Relaxed surfaces of Nb3GaC2 (P63/mmc)

Miller indices refer to the conventional cell with roughly a = 3.1 Å, c = 19.1 Å. A slab's termination, or an adsorbate's site, needn't be the most stable one. Unless it was free, the lattice is the bulk crystal's, which may come from another functional.

A (0001) slab (4 C, 2 Ga and 6 Nb atoms), relaxed in r2SCAN with the first 6 atoms held:
12
Lattice="3.1221 0 0 -1.561 2.7038 0 0 0 31.5611" pbc="T T F"
Ga 0 0 6.122
Nb 0 1.803 8.317
C 1.561 0.901 9.556
Nb 0 0 10.882
C 0 1.803 12.202
Nb 1.561 0.901 13.438
Ga 0 0 15.628
Nb 1.561 0.901 17.804
C 0 1.803 19.021
Nb 0 0 20.351
C 1.561 0.901 21.7
Nb 0 1.803 22.84

A (0001) slab with O added as an adsorbate (16 C, 8 Ga, 24 Nb and 1 O atoms), relaxed in r2SCAN with the first 24 atoms held:
49
Lattice="6.2442 0 0 -3.1221 5.4076 0 0 0 31.5611" pbc="T T F"
Ga 0 0 6.122
Ga 3.122 0 6.122
Ga -1.561 2.704 6.122
Ga 1.561 2.704 6.122
Nb 0 1.803 8.317
Nb 3.122 1.803 8.317
Nb -1.561 4.506 8.317
Nb 1.561 4.506 8.317
C 1.561 0.901 9.556
C 4.683 0.901 9.556
C 0 3.605 9.556
C 3.122 3.605 9.556
Nb 0 0 10.882
Nb 3.122 0 10.882
Nb -1.561 2.704 10.882
Nb 1.561 2.704 10.882
C 0 1.803 12.202
C 3.122 1.803 12.202
C -1.561 4.506 12.202
C 1.561 4.506 12.202
Nb 1.561 0.901 13.438
Nb 4.683 0.901 13.438
Nb 0 3.605 13.438
Nb 3.122 3.605 13.438
Ga 0.007 0.004 15.627
Ga 3.115 0.004 15.627
Ga -1.561 2.704 15.623
Ga 1.561 2.696 15.627
Nb 1.561 0.901 17.815
Nb 4.683 0.905 17.796
Nb -0.003 3.603 17.796
Nb 3.125 3.603 17.796
C -0.006 1.806 19.035
C 3.128 1.806 19.035
C -1.561 4.5 19.035
C 1.561 4.506 19.021
Nb 1.561 2.722 20.349
Nb 0.016 5.398 20.349
Nb 3.106 5.398 20.349
Nb -1.561 2.704 20.373
C 1.561 0.901 21.583
C 4.683 0.901 21.72
C 0.001 3.605 21.72
C 3.121 3.605 21.72
Nb 1.561 4.506 22.836
Nb 0.053 1.772 22.913
Nb 3.069 1.772 22.913
Nb -1.561 4.568 22.913
O 1.561 0.901 24.087

A (0001) slab with O added as an adsorbate (16 C, 8 Ga, 24 Nb and 1 O atoms), relaxed in r2SCAN with the first 24 atoms held:
49
Lattice="6.2442 0 0 -3.1221 5.4076 0 0 0 31.5611" pbc="T T F"
Ga 0 0 6.122
Ga 3.122 0 6.122
Ga -1.561 2.704 6.122
Ga 1.561 2.704 6.122
Nb 0 1.803 8.317
Nb 3.122 1.803 8.317
Nb -1.561 4.506 8.317
Nb 1.561 4.506 8.317
C 1.561 0.901 9.556
C 4.683 0.901 9.556
C 0 3.605 9.556
C 3.122 3.605 9.556
Nb 0 0 10.882
Nb 3.122 0 10.882
Nb -1.561 2.704 10.882
Nb 1.561 2.704 10.882
C 0 1.803 12.202
C 3.122 1.803 12.202
C -1.561 4.506 12.202
C 1.561 4.506 12.202
Nb 1.561 0.901 13.438
Nb 4.683 0.901 13.438
Nb 0 3.605 13.438
Nb 3.122 3.605 13.438
Ga -1.561 2.704 15.629
Ga 1.561 2.705 15.632
Ga 0.001 5.407 15.632
Ga 3.121 5.407 15.632
Nb 1.561 0.901 17.803
Nb 4.683 0.9 17.82
Nb 0.001 3.606 17.82
Nb 3.121 3.606 17.82
C -0.004 1.805 19.044
C 3.126 1.805 19.044
C -1.561 4.502 19.044
C 1.561 4.506 19.024
Nb 0.015 0.009 20.364
Nb 3.107 0.009 20.364
Nb -1.561 2.704 20.383
Nb 1.561 2.686 20.364
C 1.561 0.901 21.665
C 4.683 0.905 21.705
C -0.003 3.603 21.705
C 3.125 3.603 21.705
Nb 1.561 4.506 22.825
Nb -0.018 1.813 22.929
Nb 3.14 1.813 22.929
Nb -1.561 4.485 22.929
O -1.561 2.704 24.02
